Relaxed point defects in CsPt50 (I4/m)

Each is one defect in a periodic cell, named by the atoms that it adds and removes. Nearby atoms may have rearranged, and its site needn't be the most stable one. Unless it was free, the lattice is the bulk crystal's, which may come from another functional.

One Pt vacancy (CsPt49), relaxed in PBEsol:
50
Lattice="5.7424 5.7424 -5.914 5.7424 5.7424 5.914 5.7424 -5.7424 5.914" pbc="T T T"
Pt 4.793 4.075 -3.973
Pt 7.454 4.542 -3.724
Pt 3.595 2.329 -1.94
Pt 6.336 2.952 -1.877
Pt 9.164 3.665 -1.905
Pt 8.413 6.423 -1.948
Cs 1.323 0.331 0
Pt 5.227 1.309 0
Pt 8.129 1.98 0
Pt 10.824 2.735 0
Pt 4.663 4.014 0
Pt 7.416 4.699 0
Pt 10.127 5.461 0
Pt 9.467 8.132 0
Pt 4.288 -0.331 1.948
Pt 7.065 0.331 1.905
Pt 9.842 0.993 1.948
Pt 3.595 2.329 1.94
Pt 6.336 2.952 1.877
Pt 9.164 3.665 1.905
Pt 8.413 6.423 1.948
Pt 11.819 4.469 1.994
Pt 11.084 7.107 2.028
Pt 12.417 1.863 2.19
Pt 7.454 4.542 3.724
Pt 6.076 -1.274 3.92
Pt 8.788 -0.703 3.886
Pt 5.342 1.364 3.886
Pt 8.053 1.936 3.92
Pt 11.459 -0.019 3.966
Pt 10.708 2.739 4.009
Pt 13.536 3.452 4.037
Pt 4.793 4.075 3.973
Pt 10.03 5.411 3.966
Pt 12.807 6.073 4.009
Pt 7.747 -2.323 5.914
Pt 7.065 0.331 5.914
Pt 9.745 0.943 5.914
Pt 12.456 1.705 5.914
Pt 6.382 2.985 5.914
Pt 9.048 3.669 5.914
Pt 11.743 4.424 5.914
Pt 14.645 5.096 5.914
Pt 10.708 2.739 7.819
Pt 13.536 3.452 7.791
Pt 8.788 -0.703 7.942
Pt 11.459 -0.019 7.862
Pt 8.053 1.936 7.908
Pt 12.417 1.863 9.638
Pt 9.842 0.993 9.88
